Relaxed point defects in TaNFCl (C2/m)

Each is one defect in a periodic cell, named by the atoms that it adds and removes. Nearby atoms may have rearranged, and its site needn't be the most stable one. Unless it was free, the lattice is the bulk crystal's, which may come from another functional.

Ta in place of one F atom (Cl12F11N12Ta13, charge +4), loosely relaxed in r2SCAN+rVV10:
48
Lattice="1.9877 5.9402 7.5689 -1.9877 5.9402 -7.5689 -10.2459 0 0.0005" pbc="T T T"
Ta -10.611 5.945 -7.452
N -5.265 5.937 -7.24
Ta -3.764 6.064 -5.89
Cl -1.449 5.932 -5.209
Cl -4.931 4.246 -4.739
Cl -4.996 7.705 -4.639
Cl -7.31 5.935 -2.769
Cl -2.107 3.736 -2.692
Cl -2.072 8.13 -2.694
F -4.58 9.833 -1.209
F -4.584 2.016 -1.144
F -9.719 3.995 -1.056
F -4.593 5.94 -1.061
F -9.708 7.89 -1.05
Ta -6.692 2.065 -0.729
Ta -6.706 9.813 -0.714
Ta -1.427 4.003 -0.559
Ta -6.679 5.938 -0.615
Ta -1.409 7.881 -0.552
N -1.591 5.939 -0.305
N -1.645 1.788 -0.173
N -6.724 3.966 -0.173
N -6.721 7.909 -0.167
N -1.646 10.069 -0.171
N -8.467 1.993 0.15
N -8.464 9.888 0.172
N -8.413 5.94 0.348
N -3.17 3.96 0.413
N -3.171 7.91 0.416
Ta -3.525 9.785 0.483
Ta -3.551 2.091 0.597
Ta -8.491 3.973 0.741
Ta -3.462 5.932 0.694
Ta -8.483 7.905 0.758
F -5.473 10.046 1.037
F -5.503 1.846 1.079
F -0.304 3.848 1.195
F -5.428 5.934 1.154
F -0.293 8.004 1.204
Cl -7.98 3.848 2.919
Cl -3.101 5.912 2.886
Cl -7.966 8.021 2.935
Cl -0.479 5.985 4.403
Cl -5.195 3.724 4.667
Cl -5.153 8.168 4.652
F -7.929 5.925 6.167
Ta 0.279 5.961 6.501
N -4.853 5.94 7.053

Ta in place of one F atom (Cl12F11N12Ta13, charge +6), loosely relaxed in r2SCAN+rVV10:
48
Lattice="1.9877 5.9402 7.5689 -1.9877 5.9402 -7.5689 -10.2459 0 0.0005" pbc="T T T"
Ta -10.521 5.971 -7.242
N -5.134 6.004 -7.09
Ta -3.644 6.506 -5.486
Cl -1.408 5.657 -5.026
Cl -4.515 4.219 -4.841
Cl -5.189 7.909 -4.517
Cl -2.312 8.054 -2.968
Cl -7.392 5.878 -2.93
Cl -1.992 2.829 -2.242
F -9.811 7.92 -1.301
F -4.625 5.888 -1.16
F -4.542 9.981 -1.173
F -4.677 1.951 -1.132
F -9.72 3.943 -1.011
Ta -6.8 2.094 -0.825
Ta -6.721 5.966 -0.798
Ta -1.476 7.848 -0.836
Ta -6.68 9.864 -0.746
N -1.75 5.886 -0.59
N -1.705 9.978 -0.557
Ta -1.352 4.057 -0.386
N -6.765 7.932 -0.356
N -6.719 3.985 -0.276
N -8.455 9.923 0.11
N -8.416 5.956 0.215
N -8.445 2.03 0.252
N -3.16 7.916 0.332
N -3.13 3.897 0.53
Ta -3.455 9.803 0.494
N -1.339 1.63 0.606
Ta -3.692 2.075 0.561
Ta -3.543 5.953 0.622
Ta -8.543 7.92 0.588
Ta -8.408 4.025 0.757
F -0.377 7.937 0.92
F -5.451 5.981 1.059
F -5.362 9.924 1.06
F -5.46 2.024 1.24
F -0.261 4.132 1.282
Cl -3.036 6.064 2.785
Cl -8.09 8.013 2.765
Cl -7.88 4.003 2.924
Cl -0.535 5.695 4.535
Cl -5.151 4.017 4.641
Cl -5.415 8.062 4.613
F -7.951 6.039 6.429
Ta 0.296 5.872 6.581
N -4.795 6.001 7.208

Ta in place of one F atom (Cl12F11N12Ta13, charge -2, atomic moments summing to 1.3 μB), loosely relaxed in r2SCAN+rVV10:
48
Lattice="1.9877 5.9402 7.5689 -1.9877 5.9402 -7.5689 -10.2459 0 0.0005" pbc="T T T"
N -5.547 5.939 -7.527
Ta -11.105 5.941 -7.02
Ta -2.518 5.94 -4.965
Cl -4.588 4.257 -4.927
Cl -4.586 7.624 -4.93
Cl -10.33 5.94 -4.691
Cl -2.197 4.1 -2.868
Cl -2.198 7.783 -2.87
Cl -7.241 5.941 -2.695
F -4.745 2.076 -1.206
F -4.747 9.802 -1.204
F -9.829 4.026 -1.091
F -4.72 5.939 -1.062
F -9.829 7.854 -1.094
Ta -1.662 3.974 -0.557
Ta -1.662 7.906 -0.561
Ta -6.795 1.888 -0.479
Ta -6.796 9.994 -0.479
N -1.576 1.98 -0.382
Ta -6.742 5.942 -0.44
N -1.58 9.9 -0.38
N -1.583 5.942 -0.168
N -6.86 3.954 -0.102
N -6.86 7.929 -0.103
N -8.616 1.973 0.252
N -3.495 3.972 0.267
N -3.494 7.909 0.265
N -8.616 9.909 0.251
Ta -3.435 1.951 0.396
N -8.545 5.941 0.368
Ta -3.437 9.93 0.4
Ta -8.652 3.936 0.653
Ta -3.412 5.94 0.672
Ta -8.653 7.946 0.652
F -5.453 1.967 1.156
F -0.481 3.899 1.192
F -5.509 5.944 1.23
F -0.48 7.987 1.189
F -5.454 9.916 1.156
Cl -8.153 3.853 2.892
Cl -2.937 5.94 2.901
Cl -8.154 8.029 2.891
Cl -0.07 5.939 4.526
Cl -5.3 3.968 4.84
Cl -5.301 7.915 4.841
F -7.857 5.937 6.211
Ta 0.315 5.94 6.801
N -4.842 5.941 7.418

Ta in place of one F atom (Cl12F11N12Ta13, charge -4, atomic moments summing to 1.4 μB), loosely relaxed in r2SCAN+rVV10:
48
Lattice="1.9877 5.9402 7.5689 -1.9877 5.9402 -7.5689 -10.2459 0 0.0005" pbc="T T T"
N -5.577 5.94 -7.465
Ta -10.948 5.941 -7.087
Ta -2.455 5.941 -5.055
Cl -4.6 4.255 -4.927
Cl -4.601 7.625 -4.927
Cl -10.303 5.94 -4.696
Cl -2.188 4.101 -2.851
Cl -2.189 7.78 -2.851
Cl -7.248 5.94 -2.702
F -4.735 2.041 -1.202
F -4.735 9.839 -1.202
F -9.855 4.035 -1.144
F -4.705 5.939 -1.061
F -9.856 7.843 -1.146
Ta -6.854 1.914 -0.452
Ta -1.638 3.967 -0.535
Ta -1.638 7.914 -0.537
Ta -6.855 9.968 -0.454
N -1.581 1.987 -0.355
Ta -6.796 5.941 -0.416
N -1.582 9.894 -0.358
N -6.744 3.937 -0.135
N -1.599 5.941 -0.131
N -6.745 7.945 -0.136
N -8.754 2.015 0.195
N -3.494 3.982 0.25
N -3.494 7.899 0.25
N -8.754 9.866 0.193
N -8.663 5.941 0.302
Ta -3.458 1.952 0.397
Ta -3.459 9.929 0.397
Ta -8.587 3.958 0.627
Ta -8.588 7.924 0.626
Ta -3.442 5.94 0.656
F -5.45 1.991 1.201
F -0.471 3.903 1.199
F -0.472 7.984 1.197
F -5.45 9.891 1.2
F -5.519 5.944 1.265
Cl -8.113 3.876 2.889
Cl -2.965 5.94 2.907
Cl -8.114 8.007 2.888
Cl -0.098 5.942 4.574
Cl -5.3 3.985 4.837
Cl -5.301 7.898 4.838
F -7.885 5.938 6.212
Ta 0.297 5.941 6.875
N -4.763 5.941 7.47

Ta in place of one F atom (Cl12F11N12Ta13, charge +3, atomic moments summing to 0.8 μB), loosely relaxed in r2SCAN+rVV10:
48
Lattice="1.9877 5.9402 7.5689 -1.9877 5.9402 -7.5689 -10.2459 0 0.0005" pbc="T T T"
Ta -10.63 5.947 -7.452
N -5.36 5.942 -7.383
Ta -3.832 6.035 -5.937
Cl -1.453 5.939 -5.242
Cl -4.94 4.216 -4.672
Cl -4.975 7.716 -4.609
Cl -7.308 5.941 -2.769
Cl -2.074 3.732 -2.686
Cl -2.059 8.125 -2.699
F -4.591 9.795 -1.172
F -4.61 2.059 -1.145
F -4.598 5.935 -1.087
F -9.714 3.991 -1.042
F -9.708 7.893 -1.045
Ta -6.679 2.059 -0.714
Ta -6.68 9.827 -0.694
Ta -6.673 5.941 -0.603
Ta -1.446 3.963 -0.526
Ta -1.434 7.898 -0.535
N -1.591 5.931 -0.307
N -6.723 3.967 -0.176
N -6.721 7.913 -0.171
N -1.613 10.082 -0.165
N -1.596 1.762 -0.129
N -8.466 1.995 0.15
N -8.459 9.889 0.165
N -8.413 5.941 0.341
N -3.181 3.946 0.398
N -3.18 7.918 0.396
Ta -3.491 9.837 0.548
Ta -3.535 2.032 0.622
Ta -8.493 3.969 0.728
Ta -3.439 5.926 0.652
Ta -8.489 7.912 0.734
F -5.507 1.852 1.1
F -5.428 5.941 1.135
F -5.474 10.032 1.07
F -0.294 3.882 1.218
F -0.291 7.985 1.214
Cl -7.967 3.853 2.908
Cl -3.089 5.914 2.864
Cl -7.962 8.027 2.912
Cl -0.41 6.029 4.329
Cl -5.175 3.752 4.682
Cl -5.168 8.139 4.664
F -7.944 5.929 6.182
Ta 0.208 5.957 6.485
N -4.848 5.944 7.087

Ta in place of one F atom (Cl12F11N12Ta13, charge +1, atomic moments summing to 0.7 μB), loosely relaxed in r2SCAN+rVV10:
48
Lattice="1.9877 5.9402 7.5689 -1.9877 5.9402 -7.5689 -10.2459 0 0.0005" pbc="T T T"
Ta -10.247 5.893 -6.804
F -1.967 5.718 -6.262
Ta -3.792 6.494 -5.707
Cl -4.447 4.247 -4.871
Cl -9.538 5.881 -4.69
Cl -5.266 8.001 -4.601
Cl -2.255 7.658 -2.92
Cl -7.07 5.805 -2.798
Cl -2.12 3.5 -2.591
F -4.836 2.273 -1.289
F -4.67 9.678 -1.288
F -9.808 7.881 -1.202
F -4.624 5.952 -1.063
F -9.818 3.885 -1.034
Ta -6.804 1.942 -0.862
Ta -6.639 9.882 -0.808
N -1.784 10.032 -0.767
Ta -1.629 8.038 -0.664
Ta -6.67 5.887 -0.566
Ta -1.613 3.955 -0.402
N -1.725 5.896 -0.353
N -6.814 7.911 -0.38
N -6.854 3.897 -0.312
N -1.606 1.604 0.133
N -8.421 9.962 0.115
N -8.506 1.846 0.186
N -8.455 5.911 0.319
N -3.34 3.906 0.437
N -3.256 8.024 0.373
Ta -3.731 1.91 0.546
Ta -8.568 7.948 0.482
Ta -3.398 10.185 0.452
Ta -8.563 3.895 0.609
Ta -3.416 6.029 0.662
F -5.675 1.903 1.034
F -0.402 8.095 1.003
F -5.389 9.995 0.991
F -5.485 5.928 1.145
F -0.374 3.876 1.243
Cl -8.027 8.157 2.661
Cl -8.001 3.719 2.793
Cl -2.875 6.005 2.868
Cl 0.238 6.081 4.127
Cl -5.429 7.924 4.543
Cl -5.298 4.007 4.604
Ta -0.025 6.031 6.407
N -1.799 6.032 6.995
N -4.717 5.933 7.129

Ta in place of one F atom (Cl12F11N12Ta13, charge +5, atomic moments summing to 0.7 μB), loosely relaxed in r2SCAN+rVV10:
48
Lattice="1.9877 5.9402 7.5689 -1.9877 5.9402 -7.5689 -10.2459 0 0.0005" pbc="T T T"
Ta -10.57 5.947 -7.336
N -5.187 5.946 -6.991
Ta -3.725 6.52 -5.544
Cl -1.403 5.778 -5.127
Cl -4.441 4.224 -4.808
Cl -5.146 8.016 -4.507
Cl -7.319 5.875 -2.905
Cl -2.305 7.992 -2.894
Cl -1.978 3.388 -2.561
F -9.793 7.897 -1.229
F -4.551 9.941 -1.159
F -4.632 1.924 -1.113
F -4.601 5.889 -1.145
F -9.693 3.922 -1.039
Ta -6.744 2.065 -0.791
Ta -1.471 7.895 -0.756
Ta -6.703 5.933 -0.745
Ta -6.684 9.828 -0.713
N -1.758 9.978 -0.557
Ta -1.365 4.063 -0.492
N -1.7 5.918 -0.509
N -6.752 7.898 -0.3
N -6.712 3.963 -0.245
N -8.457 9.885 0.138
N -8.446 2 0.203
N -8.422 5.926 0.229
N -1.351 1.583 0.411
N -3.119 3.883 0.439
N -3.141 7.899 0.418
Ta -3.453 9.808 0.519
Ta -3.685 2.077 0.643
Ta -3.503 5.931 0.619
Ta -8.529 7.886 0.632
Ta -8.439 3.981 0.741
F -0.352 7.981 1
F -5.438 5.956 1.065
F -5.393 9.909 1.064
F -5.548 1.936 1.169
F -0.259 4.039 1.231
Cl -3.071 5.869 2.81
Cl -8.033 7.947 2.805
Cl -7.944 3.944 2.922
Cl -0.62 6.126 4.6
Cl -5.273 8.08 4.608
Cl -5.202 3.912 4.671
F -7.991 5.952 6.354
Ta 0.221 5.942 6.643
N -4.819 5.957 7.157

Ta in place of one F atom (Cl12F11N12Ta13, charge -1, atomic moments summing to 0.7 μB), loosely relaxed in r2SCAN+rVV10:
48
Lattice="1.9877 5.9402 7.5689 -1.9877 5.9402 -7.5689 -10.2459 0 0.0005" pbc="T T T"
N -5.548 5.939 -7.512
Ta -11.066 5.941 -6.942
Cl -4.516 4.229 -4.958
Cl -4.515 7.653 -4.962
Ta -2.61 5.941 -4.827
Cl -10.366 5.94 -4.613
Cl -2.181 7.819 -2.951
Cl -2.18 4.065 -2.948
Cl -7.246 5.941 -2.696
F -4.754 2.055 -1.219
F -4.756 9.823 -1.215
F -9.813 4.021 -1.105
F -4.73 5.938 -1.084
F -9.813 7.859 -1.107
Ta -1.636 3.978 -0.603
Ta -1.636 7.903 -0.607
Ta -6.81 1.89 -0.437
N -1.568 1.989 -0.417
Ta -6.74 5.942 -0.449
N -1.573 9.892 -0.415
Ta -6.81 9.992 -0.437
N -1.58 5.942 -0.202
N -6.874 3.952 -0.096
N -6.874 7.931 -0.097
N -3.477 3.986 0.207
N -3.475 7.896 0.204
N -8.632 1.963 0.311
Ta -3.431 1.959 0.338
N -8.632 9.918 0.311
Ta -3.432 9.922 0.343
N -8.552 5.941 0.365
Ta -8.66 3.952 0.668
Ta -3.408 5.94 0.651
Ta -8.661 7.93 0.668
F -5.422 1.989 1.156
F -0.501 3.901 1.164
F -5.492 5.944 1.21
F -0.501 7.985 1.162
F -5.423 9.893 1.158
Cl -8.165 3.896 2.902
Cl -2.928 5.942 2.872
Cl -8.166 7.985 2.902
Cl -0.1 5.94 4.538
Cl -5.329 4.017 4.896
Cl -5.33 7.865 4.896
F -7.844 5.935 6.302
Ta 0.309 5.941 6.789
N -4.882 5.941 7.507

Ta in place of one F atom (Cl12F11N12Ta13, charge -3, atomic moments summing to 0.6 μB), loosely relaxed in r2SCAN+rVV10:
48
Lattice="1.9877 5.9402 7.5689 -1.9877 5.9402 -7.5689 -10.2459 0 0.0005" pbc="T T T"
N -5.609 5.94 -7.495
Ta -10.907 5.941 -7.145
Ta -2.438 5.94 -5.192
Cl -4.59 4.275 -4.95
Cl -4.59 7.606 -4.95
Cl -10.29 5.94 -4.737
Cl -2.192 4.116 -2.87
Cl -2.192 7.765 -2.871
Cl -7.218 5.941 -2.743
F -4.767 2.092 -1.201
F -4.768 9.786 -1.2
F -9.851 4.037 -1.116
F -4.712 5.94 -1.072
F -9.852 7.842 -1.117
Ta -1.639 3.976 -0.563
Ta -1.639 7.906 -0.564
Ta -6.755 5.941 -0.474
Ta -6.844 1.916 -0.441
N -1.59 2.002 -0.37
N -1.591 9.879 -0.371
Ta -6.844 9.966 -0.442
N -6.802 3.976 -0.08
N -1.603 5.941 -0.116
N -6.803 7.907 -0.08
N -3.482 3.989 0.246
N -3.482 7.892 0.246
N -8.713 2.052 0.267
N -8.606 5.941 0.267
N -8.713 9.83 0.264
Ta -3.461 1.951 0.378
Ta -3.462 9.93 0.379
Ta -8.615 3.969 0.686
Ta -3.434 5.94 0.683
Ta -8.615 7.913 0.685
F -5.458 2.002 1.196
F -0.468 3.924 1.204
F -5.506 5.943 1.243
F -0.468 7.962 1.203
F -5.458 9.881 1.195
Cl -8.119 3.915 2.929
Cl -2.964 5.94 2.924
Cl -8.12 7.968 2.929
Cl -0.09 5.941 4.585
Cl -5.325 3.963 4.865
Cl -5.326 7.919 4.867
F -7.863 5.939 6.217
Ta 0.28 5.941 6.885
N -4.771 5.941 7.435

Ta in place of one Cl atom (Cl11F12N12Ta13, charge +2, atomic moments summing to 1.4 μB), loosely relaxed in r2SCAN+rVV10:
48
Lattice="1.9877 5.9402 7.5689 -1.9877 5.9402 -7.5689 -10.2459 0 0.0005" pbc="T T T"
N -5.43 5.94 -7.159
Ta -10.435 5.94 -6.936
F -2.22 5.941 -6.227
Cl -9.469 5.94 -4.544
Cl -5.477 4.149 -4.43
Cl -5.476 7.73 -4.43
Ta -7.056 5.94 -4.016
Cl -2.238 3.78 -2.741
Cl -2.239 8.101 -2.741
F -9.924 3.778 -1.196
F -4.743 5.938 -1.239
F -9.924 8.098 -1.198
F -4.645 1.926 -1.095
Ta -6.768 5.939 -1.1
F -4.645 9.953 -1.096
Ta -6.738 2.007 -0.73
Ta -6.738 9.872 -0.731
N -6.836 3.985 -0.571
Ta -1.673 3.99 -0.552
N -6.836 7.894 -0.573
Ta -1.673 7.891 -0.553
N -1.821 5.941 -0.294
N -8.556 5.939 -0.198
N -1.729 1.988 0.05
N -1.729 9.894 0.048
N -8.42 1.987 0.276
N -3.475 3.961 0.309
N -3.475 7.919 0.309
N -8.421 9.892 0.275
Ta -8.59 4.03 0.413
Ta -8.59 7.849 0.412
Ta -3.57 1.994 0.647
Ta -3.57 9.887 0.646
Ta -3.633 5.941 0.7
F -5.618 2.061 1.129
F -0.345 4.099 1.066
F -5.554 5.943 1.065
F -0.345 7.784 1.065
F -5.619 9.821 1.127
Cl -7.994 4.201 2.584
Cl -7.994 7.68 2.584
Cl -2.921 5.94 2.845
Cl -5.387 4.184 4.677
Cl -5.387 7.696 4.679
Cl -0.018 5.941 5.043
F -7.774 5.94 6.625
N -4.765 5.94 7.315
Ta 0.434 5.941 7.255

Ta in place of one Cl atom (Cl11F12N12Ta13, charge +4), loosely relaxed in r2SCAN+rVV10:
48
Lattice="1.9877 5.9402 7.5689 -1.9877 5.9402 -7.5689 -10.2459 0 0.0005" pbc="T T T"
N -5.593 5.949 -7.351
Ta -10.642 5.935 -7.005
Ta -7.33 5.934 -6.189
F -2.208 5.938 -6.249
Cl -5.68 4.326 -4.758
Cl -9.554 5.927 -4.819
Cl -5.602 7.573 -4.747
Cl -2.205 4.037 -2.805
Cl -2.218 7.848 -2.802
F -4.738 9.778 -1.152
F -4.742 2.107 -1.128
F -9.794 4.104 -1.042
F -9.802 7.763 -1.049
Ta -6.804 2.14 -0.836
F -4.71 5.945 -0.801
Ta -6.811 9.728 -0.847
Ta -1.573 3.995 -0.655
Ta -1.579 7.894 -0.654
N -6.945 4.047 -0.46
N -6.953 7.821 -0.478
N -1.655 2.012 -0.2
N -1.66 9.879 -0.208
N -1.564 5.944 -0.105
Ta -6.559 5.936 0.003
N -8.439 1.954 0.21
N -8.445 9.918 0.195
N -3.339 4.027 0.331
N -3.341 7.86 0.338
Ta -3.477 2.084 0.505
Ta -3.493 9.808 0.479
Ta -8.68 3.929 0.741
Ta -8.684 7.939 0.729
N -8.36 5.936 0.793
Ta -3.249 5.943 0.861
F -5.726 2.079 1.123
F -5.739 9.779 1.087
F -0.354 3.893 1.211
F -0.356 8.001 1.205
F -5.47 5.943 1.584
Cl -8.043 3.588 2.867
Cl -8.037 8.291 2.852
Cl -2.744 5.94 3.046
Cl -5.392 4.149 4.597
Cl -5.397 7.733 4.609
Cl -0.105 5.95 4.796
F -7.885 5.943 6.533
Ta 0.243 5.943 6.989
N -4.613 5.936 7.448

Ta in place of one Cl atom (Cl11F12N12Ta13, charge +6), loosely relaxed in r2SCAN+rVV10:
48
Lattice="1.9877 5.9402 7.5689 -1.9877 5.9402 -7.5689 -10.2459 0 0.0005" pbc="T T T"
N -5.696 5.878 -7.143
Ta -10.729 5.959 -7.051
F -2.199 5.945 -6.194
Ta -7.494 5.967 -6.204
Cl -9.635 5.999 -4.854
Cl -4.61 3.839 -4.601
Cl -5.761 7.473 -4.635
Cl -2.085 3.945 -2.756
Cl -2.329 7.857 -2.836
F -9.862 7.82 -1.154
F -9.807 4.071 -1.082
F -4.692 2.093 -1.046
Ta -6.771 2.198 -0.958
Ta -6.859 9.767 -1.029
F -4.679 5.919 -0.839
Ta -1.596 7.888 -0.742
F -4.902 9.703 -0.735
Ta -1.535 4.004 -0.609
N -6.936 4.068 -0.565
N -6.996 7.869 -0.576
N -1.811 1.938 -0.161
N -1.658 5.944 -0.203
N -1.771 9.917 -0.233
Ta -6.569 5.996 -0.136
N -8.385 1.93 0.098
N -8.467 9.958 0.088
N -3.327 4.025 0.439
N -3.316 7.871 0.351
Ta -3.503 2.173 0.647
Ta -8.693 7.985 0.649
Ta -8.634 3.954 0.666
N -8.351 5.949 0.69
Ta -3.303 5.975 0.871
Ta -3.354 9.706 0.856
F -5.745 2.046 1.087
F -0.339 3.838 1.147
F -0.377 7.994 1.096
F -5.49 6.022 1.472
F -5.341 10.023 1.802
Cl -8.051 3.574 2.787
Cl -8.022 8.32 2.754
Cl -2.78 5.996 3.031
Cl -5.423 4.215 4.438
Cl -5.343 7.821 4.486
Cl -0.295 5.954 4.793
F -8.063 5.979 6.52
Ta 0.167 5.912 6.94
N -4.629 5.85 7.42

Ta in place of one Cl atom (Cl11F12N12Ta13, charge +3, atomic moments summing to 0.7 μB), loosely relaxed in r2SCAN+rVV10:
48
Lattice="1.9877 5.9402 7.5689 -1.9877 5.9402 -7.5689 -10.2459 0 0.0005" pbc="T T T"
N -5.603 5.942 -7.328
Ta -10.64 5.939 -6.951
F -2.305 5.939 -6.32
Ta -7.368 5.939 -6.147
Cl -5.621 4.296 -4.752
Cl -9.507 5.936 -4.782
Cl -5.607 7.586 -4.746
Cl -2.172 4.033 -2.772
Cl -2.175 7.845 -2.774
F -4.748 2.114 -1.136
F -9.788 4.099 -1.055
F -9.79 7.773 -1.058
F -4.745 9.767 -1.144
Ta -6.838 2.051 -0.861
Ta -6.839 9.824 -0.865
F -4.682 5.941 -0.84
Ta -1.577 3.987 -0.603
Ta -1.579 7.895 -0.605
N -6.903 7.867 -0.454
N -6.901 4.01 -0.447
N -1.663 2.015 -0.174
N -1.665 9.868 -0.182
Ta -6.549 5.938 -0.065
N -1.564 5.941 -0.064
N -8.445 1.951 0.225
N -8.447 9.927 0.216
N -3.358 4.026 0.344
N -3.358 7.856 0.343
Ta -3.503 2.065 0.496
Ta -3.506 9.818 0.487
Ta -8.639 3.922 0.694
N -8.347 5.94 0.7
Ta -8.64 7.955 0.689
Ta -3.263 5.941 0.867
F -5.751 2.059 1.123
F -5.752 9.817 1.111
F -0.335 3.897 1.197
F -0.336 7.991 1.193
F -5.491 5.942 1.542
Cl -8.05 3.659 2.844
Cl -8.049 8.225 2.837
Cl -2.771 5.944 3.061
Cl -5.444 4.135 4.583
Cl -5.448 7.745 4.587
Cl -0.098 5.946 4.836
F -7.899 5.942 6.545
Ta 0.26 5.942 7.04
N -4.551 5.94 7.353

Ta in place of one Cl atom (Cl11F12N12Ta13, charge +5, atomic moments summing to 0.8 μB), loosely relaxed in r2SCAN+rVV10:
48
Lattice="1.9877 5.9402 7.5689 -1.9877 5.9402 -7.5689 -10.2459 0 0.0005" pbc="T T T"
N -5.608 5.856 -7.211
Ta -10.718 5.98 -7.031
Ta -7.462 6.023 -6.201
F -2.164 5.952 -6.146
Cl -9.604 6.037 -4.852
Cl -5.789 7.462 -4.676
Cl -4.671 3.888 -4.638
Cl -2.106 3.95 -2.776
Cl -2.275 7.855 -2.832
F -4.717 2.046 -1.1
F -9.813 4.094 -1.083
F -9.83 7.814 -1.106
Ta -6.855 9.784 -0.982
Ta -6.797 2.217 -0.929
F -4.699 5.919 -0.844
F -4.878 9.731 -0.786
Ta -1.595 7.883 -0.711
Ta -1.57 3.963 -0.628
N -6.962 4.095 -0.563
N -6.977 7.888 -0.529
N -1.748 1.935 -0.184
N -1.624 5.922 -0.176
N -1.706 9.875 -0.222
Ta -6.577 6.003 -0.1
N -8.418 1.962 0.117
N -8.45 9.97 0.141
N -3.322 7.853 0.335
N -3.346 3.984 0.372
Ta -3.515 2.077 0.572
Ta -8.674 3.973 0.665
N -8.363 5.969 0.709
Ta -8.693 8.003 0.687
Ta -3.291 5.932 0.824
Ta -3.357 9.721 0.802
F -5.802 2.142 1.061
F -0.366 7.97 1.147
F -0.359 3.856 1.158
F -5.508 6.001 1.499
F -5.362 10.02 1.742
Cl -8.072 3.614 2.782
Cl -8.019 8.316 2.787
Cl -2.797 5.931 2.997
Cl -5.462 4.179 4.49
Cl -5.345 7.803 4.519
Cl -0.299 5.923 4.794
F -8.019 5.959 6.541
Ta 0.162 5.896 6.936
N -4.628 5.899 7.421

Ta in place of one N atom (Cl12F12N11Ta13, charge +2), loosely relaxed in r2SCAN+rVV10:
48
Lattice="1.9877 5.9402 7.5689 -1.9877 5.9402 -7.5689 -10.2459 0 0.0005" pbc="T T T"
Ta -10.655 5.939 -7.086
F -2.339 5.94 -6.457
Cl -9.989 5.939 -4.932
Cl -4.907 4.215 -4.684
Cl -4.906 7.662 -4.683
Cl -2.196 3.978 -2.684
Cl -7.275 5.939 -2.738
Cl -2.196 7.901 -2.683
F -4.664 1.943 -1.418
F -4.663 9.934 -1.417
F -9.861 4.042 -1.031
F -4.654 5.938 -1
F -9.86 7.833 -1.03
Ta -6.875 2.038 -0.756
Ta -6.875 9.841 -0.756
Ta -6.709 5.939 -0.553
Ta -1.613 3.948 -0.497
Ta -1.613 7.931 -0.496
N -1.749 1.969 -0.171
N -6.824 3.952 -0.206
N -6.824 7.927 -0.205
N -1.749 9.91 -0.171
N -1.764 5.94 -0.126
N -8.561 1.979 0.14
N -8.56 9.899 0.14
N -8.462 5.939 0.395
N -3.381 3.939 0.522
N -3.382 7.94 0.522
Ta -3.479 2.048 0.748
Ta -8.614 3.972 0.683
Ta -3.501 5.94 0.748
Ta -8.614 7.905 0.684
Ta -3.48 9.832 0.748
F -5.488 1.845 0.89
F -5.488 10.038 0.89
F -0.378 3.949 1.23
F -5.541 5.942 1.216
F -0.378 7.932 1.231
Cl -8.109 3.805 2.87
Cl -8.109 8.071 2.87
Cl -3.066 5.939 3.059
Cl -5.349 3.732 4.612
Cl -0.265 5.939 4.618
Cl -5.349 8.147 4.613
Ta -2.159 5.939 6.018
F -7.929 5.937 6.334
Ta 0.297 5.939 6.942
N -4.82 5.94 7.037

Ta in place of one N atom (Cl12F12N11Ta13, charge +4), loosely relaxed in r2SCAN+rVV10:
48
Lattice="1.9877 5.9402 7.5689 -1.9877 5.9402 -7.5689 -10.2459 0 0.0005" pbc="T T T"
Ta -10.595 5.94 -7.072
F -2.372 5.938 -6.542
Cl -9.967 5.94 -4.922
Cl -4.767 4.273 -4.59
Cl -4.772 7.604 -4.594
Cl -7.242 5.939 -2.72
Cl -2.236 4.012 -2.625
Cl -2.238 7.861 -2.627
F -4.676 1.815 -1.617
F -4.678 10.063 -1.621
F -9.914 4.062 -1.011
F -9.915 7.819 -1.012
F -4.615 5.936 -0.893
Ta -6.907 2.044 -0.801
Ta -6.906 9.835 -0.802
Ta -1.608 3.959 -0.474
Ta -6.726 5.94 -0.533
Ta -1.609 7.922 -0.476
N -1.944 1.915 -0.291
N -1.944 9.963 -0.293
N -6.824 3.944 -0.192
N -1.878 5.939 -0.173
N -6.824 7.935 -0.193
N -8.575 1.984 0.121
N -8.573 9.894 0.122
N -8.469 5.939 0.407
N -3.313 3.927 0.742
Ta -8.601 3.96 0.707
Ta -8.601 7.919 0.707
N -3.313 7.951 0.74
F -5.415 1.823 0.795
Ta -3.55 5.939 0.846
F -5.415 10.06 0.792
Ta -3.466 2.056 0.923
Ta -3.467 9.821 0.919
F -0.417 3.856 1.219
F -0.417 8.021 1.219
F -5.542 5.941 1.284
Cl -8.131 3.764 2.885
Cl -8.13 8.115 2.884
Cl -3.052 5.939 3.193
Cl -0.071 5.942 4.515
Cl -5.409 3.668 4.587
Cl -5.407 8.211 4.587
Ta -2.104 5.939 5.702
F -7.882 5.937 6.28
Ta 0.427 5.94 6.87
N -4.876 5.94 7.008

Ta in place of one N atom (Cl12F12N11Ta13, charge +6), loosely relaxed in r2SCAN+rVV10:
48
Lattice="1.9877 5.9402 7.5689 -1.9877 5.9402 -7.5689 -10.2459 0 0.0005" pbc="T T T"
Ta -10.877 5.938 -6.716
F -2.507 5.94 -6.359
Cl -10.142 5.937 -4.636
Cl -4.838 4.231 -4.505
Cl -4.839 7.651 -4.499
Cl -7.357 5.937 -2.79
Cl -2.18 3.823 -2.625
Cl -2.178 8.052 -2.627
F -4.631 1.953 -1.691
F -4.633 9.927 -1.699
F -9.867 3.89 -1.009
F -4.63 5.933 -0.999
F -9.866 7.983 -1.011
Ta -6.807 2.032 -0.85
Ta -6.808 9.846 -0.854
Ta -6.747 5.938 -0.649
Ta -1.571 3.954 -0.482
Ta -1.57 7.923 -0.484
N -6.847 3.93 -0.289
N -1.861 5.939 -0.289
N -6.849 7.949 -0.295
N -1.962 10.052 -0.152
N -1.964 1.826 -0.15
N -8.37 1.778 0.226
N -8.369 10.099 0.225
N -8.446 5.939 0.396
Ta -8.57 3.958 0.696
N -3.258 3.961 0.736
Ta -3.585 5.938 0.724
Ta -8.569 7.92 0.694
N -3.259 7.917 0.73
F -5.425 1.852 0.826
F -5.424 10.029 0.817
Ta -3.49 2.116 0.999
Ta -3.489 9.762 0.994
F -0.365 3.837 1.206
F -5.54 5.947 1.186
F -0.363 8.046 1.204
Cl -8.07 8.069 2.849
Cl -8.074 3.806 2.851
Cl -3.064 5.944 3.158
Cl -0.178 5.94 4.549
Cl -5.52 3.689 4.609
Cl -5.516 8.195 4.613
Ta -2.613 5.94 5.576
F -7.993 5.937 6.395
N -4.184 5.94 6.589
Ta 0.337 5.939 6.79
